Relaxed structures from a DFT study of Si on C's site near the interface of SiO2 on the polar faces of 4H-SiC

They can include metastable forms and reference structures, such as a clean host or a free molecule. Learned potentials proposed many of the starting structures, and made any amorphous part.

A periodic cell (C90H8O63Si121, charge +4), relaxed in r2SCAN:
282
Lattice="11.0972 0 0 -0.4268 11.089 0 -0.8096 0.6209 25.9901" pbc="T T T"
C 4.086 4.622 0.371
C 3.173 7.707 0.501
C 4.921 1.666 0.621
C 0.913 5.3 0.552
C 10.833 0.144 0.749
C 7.935 1.072 0.719
C 1.865 2.409 0.74
Si 2.723 5.888 0.736
C 6.143 6.895 0.656
C 8.267 9.056 0.691
C 2.307 10.597 0.717
C 9.978 3.074 0.758
C 7.013 3.92 0.767
C 9.164 6.088 0.779
C 0.17 8.325 0.778
C 5.292 9.854 0.756
Si 3.607 2.922 1.182
Si 5.714 5.168 1.237
Si 7.02 10.357 1.239
Si 1.439 0.686 1.35
Si 6.569 2.207 1.337
Si 0.574 3.594 1.34
Si 7.834 7.357 1.318
Si 4.869 8.123 1.274
Si 1.887 8.855 1.276
Si 4.018 11.077 1.327
Si 8.719 4.34 1.368
Si -0.231 6.616 1.363
Si 9.965 9.536 1.354
Si 9.609 1.392 1.473
Si 2.736 5.814 2.963
C 3.612 2.883 3.149
C 1.448 0.698 3.249
C 6.571 2.186 3.234
C 0.535 3.567 3.249
C 5.721 5.129 3.17
C -0.228 6.57 3.244
C 7.861 7.342 3.216
C 4.915 8.158 3.19
C 1.901 8.864 3.204
C 7.032 10.358 3.177
C 4.028 11.06 3.221
C 9.561 1.4 3.321
C 8.719 4.376 3.255
C 9.988 9.547 3.253
Si 5.279 3.413 3.848
Si 6.605 8.648 3.824
Si 6.155 0.463 3.854
Si 3.169 1.173 3.852
Si 0.144 1.885 3.925
Si 8.273 2.655 3.891
Si 2.221 3.923 3.934
Si 10.419 4.847 3.902
Si 7.442 5.62 3.851
Si 4.629 6.487 3.914
Si 9.544 7.849 3.88
Si 3.607 9.354 3.865
Si 0.587 10.085 3.88
Si 8.701 10.787 3.901
Si 1.329 7.285 3.978
C 7.422 5.62 5.749
C 6.575 8.602 5.728
C 6.151 0.444 5.753
C 3.164 1.189 5.761
C 0.17 1.913 5.814
C 8.276 2.657 5.786
C 5.281 3.409 5.753
C 2.29 4.107 5.813
C 10.422 4.87 5.791
C 4.456 6.389 5.769
C 1.448 7.127 5.802
C 9.566 7.83 5.763
C 3.591 9.329 5.761
C 0.606 10.057 5.774
C 8.709 10.789 5.796
Si 1.465 0.692 6.419
Si 9.557 1.43 6.427
Si 6.561 2.159 6.384
Si 3.595 2.893 6.421
Si 8.702 4.381 6.385
Si 5.714 5.127 6.378
Si 2.74 5.857 6.385
Si -0.257 6.596 6.407
Si 7.839 7.358 6.358
Si 4.876 8.115 6.399
Si 1.899 8.85 6.427
Si 9.995 9.561 6.406
Si 6.998 10.311 6.404
Si 4.024 11.051 6.399
Si 0.583 3.627 6.451
C 7.836 7.37 8.232
C 1.464 0.688 8.309
C 9.56 1.444 8.337
C 6.558 2.146 8.274
C 3.59 2.899 8.308
C 8.688 4.398 8.291
C 5.693 5.14 8.251
C 2.732 5.862 8.281
C -0.236 6.605 8.274
C 4.868 8.098 8.28
C 1.895 8.825 8.299
C 9.996 9.563 8.288
C 6.998 10.31 8.296
C 4.019 11.041 8.294
C 0.582 3.638 8.355
Si 6.936 3.88 8.828
Si 9.131 6.17 8.819
Si 7.853 0.936 8.945
Si 9.965 3.167 8.949
Si 4.001 4.624 8.927
Si 1.035 5.367 8.944
Si 6.139 6.863 8.887
Si 3.172 7.586 8.932
Si 0.186 8.332 8.915
Si 8.281 9.082 8.907
Si 5.295 9.812 8.941
Si 2.323 10.544 8.94
Si -0.671 11.285 8.938
Si 4.86 1.663 8.956
Si 1.894 2.406 8.961
C 6.906 3.871 10.687
C 9.134 6.196 10.676
C 4.005 4.616 10.834
C 1.043 5.343 10.845
C 6.146 6.852 10.784
C 3.184 7.572 10.834
C 0.194 8.302 10.795
C 8.291 9.077 10.805
C 5.307 9.796 10.84
C 2.33 10.524 10.822
C -0.654 11.263 10.824
C 7.879 0.934 10.852
C 4.876 1.651 10.874
C 1.922 2.395 10.856
C 10.008 3.13 11.036
Si 8.535 4.54 11.027
Si 5.709 5.13 11.374
Si -0.246 6.582 11.4
Si 7.844 7.362 11.376
Si 1.897 8.802 11.445
Si 10.02 9.532 11.428
Si 1.487 0.662 11.452
Si 9.595 1.336 11.531
Si 6.587 2.152 11.456
Si 3.615 2.896 11.535
Si 0.691 3.616 11.529
Si 2.756 5.857 11.486
Si 4.884 8.08 11.48
Si 7.01 10.289 11.468
Si 4.02 10.999 11.506
C 9.272 3.815 12.412
C 5.824 5.071 13.25
C 1.51 0.646 13.297
C -0.276 6.501 13.274
C 7.907 7.264 13.271
C 1.887 8.772 13.314
C 10.037 9.507 13.294
C 7.04 10.261 13.35
C 6.651 2.162 13.356
C 2.801 5.842 13.387
C 4.924 8.049 13.414
C 4.04 10.965 13.414
C 9.638 1.34 13.489
C 3.639 2.902 13.494
C 0.677 3.576 13.458
Si 8.416 2.75 13.712
Si 10.313 4.729 13.68
Si 7.493 5.573 13.822
Si 1.434 7.05 13.927
Si 9.622 7.775 13.876
Si 0.64 10.017 13.93
Si 6.186 0.406 13.986
Si 3.197 1.122 14.005
Si 5.396 3.386 13.992
Si 4.547 6.311 13.954
Si 6.643 8.538 13.995
Si 8.756 10.7 13.993
Si 0.28 1.825 14.052
Si 2.32 4.168 14.108
Si 3.56 9.206 14.067
C 8.692 4.41 14.708
H 1.223 7.11 15.368
O 9.522 7.856 15.496
O 6.069 0.433 15.585
O 2.991 0.996 15.625
O 5.621 3.646 15.597
O 4.86 6.144 15.554
O 7 8.503 15.604
O 0.689 10.193 15.565
O 8.752 10.442 15.607
O 0.475 1.64 15.697
O 2.03 4.458 15.694
O 3.335 8.912 15.664
H 8.637 4.473 15.8
Si 8.496 8.939 16.183
Si 1.569 0.516 16.277
Si 5.229 4.903 16.563
Si 2.428 5.108 17.142
O 2.472 6.721 17.086
Si 3.107 8.219 17.146
Si 6.273 0.705 17.164
H 10.499 1.761 17.227
O 7.51 1.737 17.269
O 3.915 4.537 17.408
O 6.319 5.278 17.675
O 8.784 8.904 17.733
O 4.942 1.401 17.777
O 4.585 8.136 17.767
O 6.146 10.343 17.83
O 1.264 11.482 17.865
O 10.043 1.463 18.023
O 2.12 9.081 18.084
O 1.524 4.541 18.346
Si 8.628 2.127 18.379
O 8.76 3.754 18.428
Si 5.619 9.024 18.63
O 8.988 6.44 18.673
Si 8.417 7.927 18.972
Si 1.497 10.289 18.976
O 6.804 8.014 19.059
Si 4.603 2.176 19.171
O 3.043 2.577 19.271
Si 5.94 5.002 19.284
O 5.546 3.444 19.4
Si 8.758 5.026 19.443
O 0.065 9.981 19.635
Si 1.917 3.651 19.665
O 8.117 1.472 19.769
H 4.887 5.891 19.764
O 4.865 9.537 19.942
O 7.301 5.173 20.137
O 0.582 2.914 20.21
O 2.513 10.624 20.207
O 4.979 1.133 20.336
O 9.079 8.52 20.304
O 9.868 4.802 20.584
Si 4.074 10.721 20.675
Si 10.09 9.674 20.803
O 2.446 4.629 20.875
Si 8.656 1.149 21.254
Si -0.483 3.539 21.273
O 9.22 10.955 21.265
O 9.539 2.433 21.72
O 1.034 6.678 21.749
Si 1.638 5.224 22.148
O -0.211 9.054 22.078
O 7.354 0.916 22.214
O 4.56 10.576 22.218
O 0.408 4.19 22.49
Si 0.18 7.643 22.722
Si 5.625 11.486 23.04
O 9.914 6.838 23.155
O 2.539 5.48 23.481
O 5.17 1.491 23.807
O 1.147 7.921 24.023
O 4.262 3.705 24.148
O 8.679 4.489 24.06
O 5.11 6.044 24.238
O 3.954 8.255 24.198
O 2.364 10.21 24.223
O 9.703 2.073 24.311
O 6.705 8.27 24.256
O 8.725 10.391 24.331
O 6.169 10.677 24.329
O -0.019 11.32 24.306
O 2.589 1.691 24.368
Si 9.475 5.891 24.369
Si 3.753 5.162 24.487
Si 2.451 8.658 24.64
Si 4.089 2.226 24.7
Si 5.323 7.564 24.749
Si 7.329 9.694 24.813
Si 1.485 11.397 24.843
Si 9.61 11.672 24.857
Si 8.72 3.157 25.008
O -0.234 5.568 25.19
O 7.372 2.181 25.322
O 8.526 6.807 25.336
H 0.969 3.039 25.634
H 6.241 4.515 25.662
H -0.671 8.912 25.671
H 4.463 10.5 25.652

A periodic cell (C90H8O63Si121), relaxed in r2SCAN:
282
Lattice="11.0972 0 0 -0.4268 11.089 0 -0.8096 0.6209 25.9901" pbc="T T T"
C 4.172 4.644 0.341
C 3.271 7.776 0.494
C 4.971 1.68 0.62
Si 2.913 5.972 0.596
C 7.97 1.056 0.747
C 1.92 2.435 0.674
C 6.223 6.898 0.654
C 8.319 9.058 0.7
C 2.347 10.629 0.714
C 10.875 0.157 0.756
C 9.987 3.064 0.753
C 7.08 3.925 0.767
C 9.319 6.067 0.821
C 0.221 8.336 0.808
C 5.349 9.876 0.758
Si 0.646 3.771 0.97
Si 3.639 2.928 1.185
Si 5.796 5.166 1.246
C 1.365 5.53 1.309
Si 7.93 7.341 1.339
Si 4.951 8.148 1.286
Si 1.924 8.891 1.302
Si 7.068 10.356 1.272
Si 4.063 11.088 1.339
Si 1.472 0.74 1.358
Si 6.623 2.211 1.351
Si 8.785 4.335 1.399
Si 10.013 9.548 1.381
Si 9.649 1.409 1.491
Si -0.122 6.659 1.533
Si 2.526 5.817 2.913
C 3.632 2.863 3.131
C 1.456 0.729 3.241
C 6.588 2.183 3.234
C 0.535 3.583 3.207
C 5.759 5.124 3.155
C 7.845 7.356 3.224
C 4.893 8.134 3.175
C 1.882 8.917 3.214
C 7.032 10.342 3.189
C 4.043 11.047 3.221
C 9.567 1.401 3.325
C 8.738 4.382 3.268
C 9.986 9.567 3.264
C -0.33 6.659 3.362
Si 3.188 1.173 3.836
Si 5.295 3.406 3.829
Si 7.454 5.616 3.845
Si 4.571 6.409 3.784
Si 6.586 8.618 3.825
Si 6.168 0.457 3.853
Si 0.161 1.936 3.892
Si 8.291 2.661 3.889
Si 2.229 3.89 3.882
Si 10.451 4.856 3.892
Si 9.512 7.865 3.917
Si 3.597 9.339 3.852
Si 0.597 10.112 3.869
Si 8.709 10.786 3.899
Si 1.31 7.293 3.972
C 6.153 0.442 5.749
C 3.17 1.19 5.749
C 5.29 3.404 5.735
C 7.422 5.623 5.74
C 4.429 6.366 5.691
C 6.564 8.591 5.729
C 0.172 1.914 5.79
C 8.28 2.658 5.772
C 2.311 4.108 5.771
C 10.428 4.879 5.785
C 1.445 7.137 5.818
C 9.543 7.849 5.796
C 3.586 9.327 5.753
C 0.6 10.065 5.772
C 8.701 10.782 5.782
Si 1.458 0.701 6.402
Si 9.559 1.419 6.39
Si 6.569 2.163 6.375
Si 3.597 2.902 6.402
Si 0.603 3.638 6.4
Si 8.712 4.387 6.375
Si 5.71 5.13 6.351
Si 2.728 5.86 6.354
Si -0.263 6.61 6.401
Si 7.833 7.355 6.374
Si 4.86 8.094 6.363
Si 1.885 8.85 6.421
Si 9.987 9.567 6.41
Si 6.995 10.303 6.396
Si 4.021 11.05 6.388
C 5.703 5.135 8.238
C 7.836 7.354 8.249
C 1.461 0.696 8.297
C 9.556 1.414 8.266
C 6.562 2.149 8.261
C 3.598 2.901 8.297
C 0.617 3.647 8.277
C 8.708 4.381 8.256
C 2.737 5.862 8.266
C -0.242 6.607 8.271
C 4.863 8.082 8.261
C 1.888 8.832 8.301
C 9.992 9.563 8.294
C 6.993 10.301 8.29
C 4.016 11.042 8.288
Si 6.971 3.88 8.841
Si 9.135 6.135 8.844
Si 7.855 0.939 8.921
Si 4.867 1.671 8.947
Si 1.889 2.423 8.935
Si 10.014 3.128 8.865
Si 4.011 4.63 8.917
Si 1.03 5.368 8.916
Si 6.14 6.852 8.894
Si 3.166 7.586 8.917
Si 0.176 8.327 8.917
Si 8.276 9.069 8.912
Si 5.288 9.804 8.924
Si 2.314 10.553 8.93
Si -0.683 11.293 8.919
C 10.029 3.113 10.726
C 6.964 3.867 10.694
C 9.14 6.137 10.691
C 7.86 0.94 10.835
C 1.889 2.427 10.842
C 4.018 4.628 10.828
C 1.034 5.362 10.828
C 6.145 6.847 10.792
C 3.174 7.585 10.826
C 0.174 8.316 10.805
C 8.278 9.063 10.807
C 5.291 9.8 10.831
C 2.31 10.546 10.817
C -0.685 11.295 10.813
C 4.864 1.667 10.876
Si 8.711 4.372 11.119
Si 1.455 0.694 11.426
Si 5.751 5.109 11.399
Si -0.276 6.579 11.41
Si 7.861 7.317 11.402
Si 1.879 8.818 11.43
Si 9.995 9.562 11.412
Si 9.568 1.443 11.469
Si 6.588 2.181 11.461
Si 3.584 2.917 11.508
Si 0.584 3.639 11.468
Si 2.746 5.861 11.463
Si 4.882 8.076 11.472
Si 7.003 10.295 11.45
Si 4.005 11.015 11.49
C 8.72 4.351 12.844
C 1.461 0.69 13.284
C 5.798 5.092 13.281
C -0.301 6.547 13.311
C 7.883 7.284 13.298
C 1.863 8.809 13.305
C 10 9.573 13.282
C 7.006 10.291 13.339
C 6.604 2.188 13.395
C 0.548 3.639 13.424
C 2.768 5.873 13.37
C 4.904 8.067 13.417
C 4.004 10.993 13.411
C 9.568 1.465 13.453
C 3.568 2.932 13.471
Si 7.618 5.452 13.816
Si 8.338 2.892 13.902
Si 10.178 4.807 13.869
Si 4.539 6.31 13.936
Si 1.404 7.085 13.91
Si 9.58 7.827 13.862
Si 0.602 10.056 13.902
Si 6.155 0.437 13.97
Si 3.149 1.158 13.979
Si 0.212 1.886 14.013
Si 5.332 3.423 13.974
Si 2.234 4.206 14.047
Si 6.647 8.539 13.98
Si 3.542 9.228 14.042
Si 8.713 10.789 13.951
C 8.701 4.422 15.168
H 1.244 7.159 15.357
O 9.527 7.954 15.493
O 0.659 10.217 15.55
O 6.049 0.424 15.585
O 2.949 1.033 15.613
O 5.496 3.628 15.607
O 4.782 6.17 15.567
O 6.977 8.57 15.614
O 8.718 10.526 15.585
O 0.425 1.667 15.676
O 1.993 4.48 15.665
O 3.316 8.948 15.66
Si 1.524 0.545 16.244
Si 8.476 9.012 16.151
H 8.681 4.463 16.254
Si 5.18 4.92 16.534
Si 6.237 0.715 17.146
H 10.406 1.736 17.084
Si 2.394 5.131 17.1
O 2.429 6.746 17.101
Si 3.086 8.234 17.114
O 7.455 1.761 17.311
O 3.876 4.578 17.426
O 6.278 5.274 17.661
O 8.759 8.942 17.718
O 4.899 1.401 17.762
O 4.561 8.142 17.758
O 6.116 10.367 17.845
O 1.215 11.483 17.845
O 10.023 1.495 17.94
O 2.119 9.096 18.084
O 1.488 4.557 18.31
Si 8.616 2.115 18.38
O 8.731 3.736 18.519
Si 5.594 9.032 18.61
O 8.958 6.446 18.69
Si 8.401 7.952 18.942
O 6.787 8.033 19.049
Si 1.486 10.305 18.956
Si 4.567 2.183 19.145
O 3 2.56 19.233
Si 5.893 5.015 19.257
O 5.496 3.457 19.4
Si 8.715 5.042 19.48
Si 1.89 3.658 19.612
H 4.847 5.906 19.746
O 0.083 9.961 19.672
O 8.178 1.393 19.764
O 4.839 9.535 19.93
O 7.242 5.197 20.136
O 0.539 2.949 20.154
O 2.508 10.655 20.187
O 4.967 1.149 20.315
O 9.064 8.53 20.285
O 9.821 4.831 20.635
Si 4.071 10.736 20.66
O 2.466 4.599 20.829
Si -0.988 9.629 20.837
Si 8.694 1.115 21.265
Si -0.492 3.554 21.263
O 9.27 10.927 21.319
O 9.556 2.422 21.699
O 1.115 6.651 21.747
Si 1.695 5.183 22.134
O -0.222 8.947 22.099
O 7.373 0.894 22.194
O 4.576 10.584 22.193
O 0.454 4.159 22.453
Si 0.265 7.572 22.774
Si 5.655 11.459 23.043
O 10.108 6.685 23.292
O 2.619 5.407 23.448
O 5.204 1.457 23.811
O 8.609 4.443 24.039
O 1.29 7.904 24.012
O 4.377 3.697 24.147
O 5.158 6.074 24.191
O 4.058 8.313 24.2
O 2.392 10.244 24.195
O 2.653 1.708 24.347
O 9.688 2.059 24.301
O 6.81 8.241 24.27
O 8.779 10.394 24.335
O 6.215 10.618 24.29
O 0.023 11.367 24.299
Si 3.843 5.149 24.48
Si 9.599 5.704 24.475
Si 2.554 8.713 24.644
Si 4.153 2.227 24.723
Si 5.408 7.57 24.765
Si 7.397 9.682 24.836
Si 10.075 0.597 24.882
Si 1.524 11.431 24.857
Si 8.694 3.133 25.02
O 7.366 2.139 25.325
O -0.264 5.07 25.288
O 8.684 6.732 25.374
H 1.122 2.969 25.57
H 6.319 4.516 25.664
H -0.655 8.856 25.708
H 4.526 10.52 25.655

A periodic cell (C90H8O63Si121), relaxed in r2SCAN:
282
Lattice="11.0972 0 0 -0.4268 11.089 0 -0.8096 0.6209 25.9901" pbc="T T T"
Si 2.471 5.739 0.132
C 4.05 4.605 0.258
C 3.16 7.62 0.394
C 4.964 1.656 0.641
C 6.201 6.858 0.648
C 8.018 1.085 0.702
C 7.064 3.913 0.748
C 8.317 9.034 0.694
C 5.326 9.819 0.747
C 2.349 10.581 0.746
C 10.885 0.109 0.777
C 1.887 2.404 0.794
C 10.105 3.097 0.825
C 9.354 6.054 0.828
C 0.203 8.276 0.848
Si 3.632 2.909 1.187
Si 5.716 5.138 1.207
Si 4.872 8.056 1.244
Si 7.062 10.33 1.243
Si 6.632 2.196 1.331
Si 7.918 7.309 1.316
Si 1.921 8.809 1.282
Si 1.478 0.67 1.401
Si 8.787 4.333 1.384
Si 10.005 9.501 1.403
Si 4.063 11.05 1.354
Si 9.676 1.384 1.501
Si 0.684 3.631 1.523
C 1.325 5.424 1.464
Si -0.13 6.606 1.616
Si 2.513 5.784 2.899
C 5.749 5.085 3.136
C 6.595 2.151 3.222
C 3.623 2.841 3.158
C 7.841 7.322 3.21
C 4.873 8.097 3.151
C 1.877 8.862 3.218
C 7.029 10.318 3.171
C 4.039 11.016 3.233
C 1.452 0.68 3.279
C 9.573 1.371 3.336
C 8.741 4.358 3.265
C 9.977 9.531 3.283
C 0.544 3.529 3.376
C -0.34 6.629 3.43
Si 4.537 6.364 3.749
Si 5.295 3.376 3.827
Si 7.435 5.586 3.831
Si 6.568 8.584 3.795
Si 3.587 9.299 3.85
Si 6.165 0.427 3.85
Si 3.188 1.144 3.855
Si 8.288 2.634 3.891
Si 9.495 7.836 3.94
Si 0.599 10.055 3.885
Si 8.699 10.752 3.903
Si 0.156 1.851 3.97
Si 2.272 3.903 3.978
Si 10.421 4.847 3.961
Si 1.32 7.236 4.013
C 6.147 0.415 5.75
C 5.285 3.373 5.74
C 7.41 5.594 5.736
C 4.412 6.333 5.683
C 6.55 8.562 5.714
C 3.163 1.161 5.768
C 0.162 1.873 5.839
C 8.274 2.632 5.777
C 2.308 4.075 5.839
C 10.415 4.849 5.829
C 9.526 7.823 5.816
C 3.576 9.297 5.756
C 0.593 10.029 5.79
C 8.689 10.754 5.788
C 1.436 7.107 5.858
Si 5.695 5.105 6.349
Si 1.457 0.661 6.428
Si 9.541 1.387 6.412
Si 6.561 2.135 6.38
Si 3.599 2.866 6.431
Si 0.594 3.605 6.44
Si 8.691 4.36 6.394
Si 2.724 5.837 6.382
Si -0.274 6.59 6.428
Si 7.815 7.328 6.376
Si 4.848 8.059 6.357
Si 1.879 8.82 6.44
Si 9.975 9.539 6.423
Si 6.982 10.271 6.396
Si 4.016 11.017 6.394
C 5.691 5.111 8.242
C 1.454 0.669 8.317
C 9.541 1.39 8.283
C 6.552 2.124 8.268
C 3.593 2.874 8.319
C 0.605 3.622 8.305
C 8.692 4.358 8.271
C 2.729 5.841 8.289
C -0.256 6.585 8.292
C 7.82 7.33 8.254
C 4.853 8.056 8.262
C 1.879 8.81 8.318
C 9.981 9.541 8.306
C 6.982 10.275 8.292
C 4.009 11.016 8.296
Si 7.841 0.914 8.931
Si 9.998 3.105 8.882
Si 6.956 3.857 8.851
Si 4.003 4.607 8.931
Si 1.02 5.348 8.934
Si 9.12 6.114 8.856
Si 6.127 6.828 8.9
Si 3.158 7.565 8.93
Si 0.165 8.307 8.931
Si 8.264 9.045 8.919
Si 5.279 9.777 8.928
Si 2.308 10.529 8.945
Si -0.694 11.269 8.933
Si 4.861 1.644 8.96
Si 1.881 2.399 8.953
C 10.014 3.095 10.739
C 6.95 3.849 10.704
C 9.125 6.12 10.703
C 7.846 0.921 10.843
C 4.008 4.611 10.838
C 1.021 5.346 10.842
C 6.132 6.829 10.8
C 3.163 7.569 10.836
C 0.163 8.299 10.818
C 8.266 9.045 10.815
C 5.28 9.78 10.836
C 2.301 10.529 10.829
C -0.698 11.277 10.824
C 4.854 1.647 10.886
C 1.878 2.41 10.854
Si 8.696 4.355 11.13
Si 1.443 0.677 11.434
Si 5.739 5.093 11.41
Si -0.29 6.563 11.422
Si 7.847 7.3 11.412
Si 1.868 8.802 11.44
Si 9.982 9.545 11.422
Si 9.554 1.426 11.477
Si 6.576 2.164 11.472
Si 3.575 2.902 11.514
Si 0.571 3.623 11.476
Si 2.735 5.847 11.471
Si 4.871 8.059 11.48
Si 6.99 10.277 11.457
Si 3.997 10.996 11.498
C 8.705 4.34 12.853
C 1.448 0.679 13.287
C 5.785 5.082 13.291
C -0.316 6.535 13.324
C 7.869 7.273 13.309
C 1.849 8.798 13.314
C 9.987 9.561 13.292
C 6.993 10.279 13.345
C 6.591 2.178 13.406
C 0.534 3.628 13.426
C 2.755 5.863 13.373
C 4.89 8.056 13.423
C 3.995 10.981 13.417
C 9.554 1.454 13.456
C 3.557 2.923 13.471
Si 7.605 5.441 13.827
Si 8.325 2.881 13.911
Si 10.165 4.795 13.877
Si 4.524 6.301 13.942
Si 1.392 7.074 13.917
Si 9.565 7.817 13.875
Si 0.59 10.048 13.909
Si 6.145 0.426 13.98
Si 3.14 1.151 13.971
Si 0.198 1.878 14.012
Si 5.318 3.414 13.983
Si 2.221 4.196 14.045
Si 6.631 8.529 13.986
Si 3.529 9.218 14.048
Si 8.699 10.78 13.955
C 8.689 4.41 15.178
H 1.234 7.148 15.364
O 9.505 7.95 15.507
O 6.052 0.419 15.596
O 2.945 1.04 15.602
O 5.472 3.625 15.617
O 4.759 6.167 15.574
O 6.954 8.568 15.62
O 0.651 10.222 15.556
O 8.701 10.525 15.588
O 0.411 1.672 15.672
O 1.977 4.483 15.657
O 3.3 8.945 15.664
Si 1.521 0.56 16.23
Si 8.452 9.013 16.155
H 8.671 4.453 16.263
Si 5.152 4.917 16.542
H 10.388 1.751 17.1
Si 2.363 5.136 17.094
O 2.403 6.752 17.113
Si 3.059 8.242 17.12
Si 6.219 0.739 17.154
O 7.44 1.781 17.325
O 3.843 4.583 17.432
O 4.878 1.448 17.736
O 6.248 5.277 17.67
O 8.715 8.966 17.722
O 1.667 0.441 17.824
O 4.533 8.159 17.77
O 6.072 10.398 17.881
O 10.004 1.531 17.961
O 2.089 9.116 18.077
O 1.431 4.545 18.275
Si 8.599 2.166 18.387
O 8.72 3.789 18.504
Si 5.551 9.055 18.633
O 8.924 6.492 18.722
Si 1.459 10.343 18.928
Si 8.36 7.995 18.959
Si 4.522 2.206 19.125
O 6.747 8.062 19.074
O 2.948 2.554 19.205
Si 5.859 5.032 19.267
O 5.435 3.483 19.419
Si 8.687 5.077 19.489
O 0 10.062 19.545
Si 1.845 3.66 19.581
O 8.152 1.495 19.792
H 4.826 5.942 19.75
O 4.782 9.541 19.952
O 7.211 5.202 20.144
O 0.498 2.975 20.168
O 2.451 10.667 20.193
O 4.923 1.159 20.281
O 9.02 8.616 20.284
O 9.794 4.872 20.644
Si 4.019 10.76 20.66
O 2.461 4.62 20.755
Si 10.081 9.737 20.756
Si 8.667 1.197 21.289
Si -0.507 3.613 21.286
O 9.252 11.016 21.298
O 1.142 6.702 21.632
O 9.528 2.499 21.76
O -0.128 9.092 21.939
Si 1.73 5.247 22.058
O 7.346 0.95 22.216
O 4.533 10.652 22.193
O 0.48 4.246 22.431
Si 0.35 7.722 22.611
Si 5.647 11.457 23.063
O -0.959 6.941 23.184
O 2.735 5.46 23.31
O 1.421 8.094 23.765
O 5.237 1.396 23.956
O 4.378 3.652 24.099
O 9.243 4.521 24.15
O 5.192 6.03 24.201
O 4.136 8.32 24.182
O 6.237 10.52 24.222
O 9.897 2.049 24.347
O 6.89 8.15 24.33
O 2.558 10.319 24.272
O 8.793 10.385 24.334
O 0.069 11.224 24.333
O 2.611 1.736 24.397
Si 3.855 5.114 24.431
Si 10.026 5.947 24.455
Si 2.628 8.746 24.605
Si 4.132 2.216 24.752
Si 5.439 7.528 24.77
Si 7.425 9.638 24.83
O 0.516 5.838 24.942
Si 1.56 11.413 24.895
Si 9.708 11.629 24.903
Si 8.974 3.183 25.068
O 7.57 2.218 25.301
O 8.984 6.757 25.428
H 6.321 4.479 25.646
H 4.5 10.503 25.647
H 0.936 3.062 25.697
H -0.69 8.774 25.752
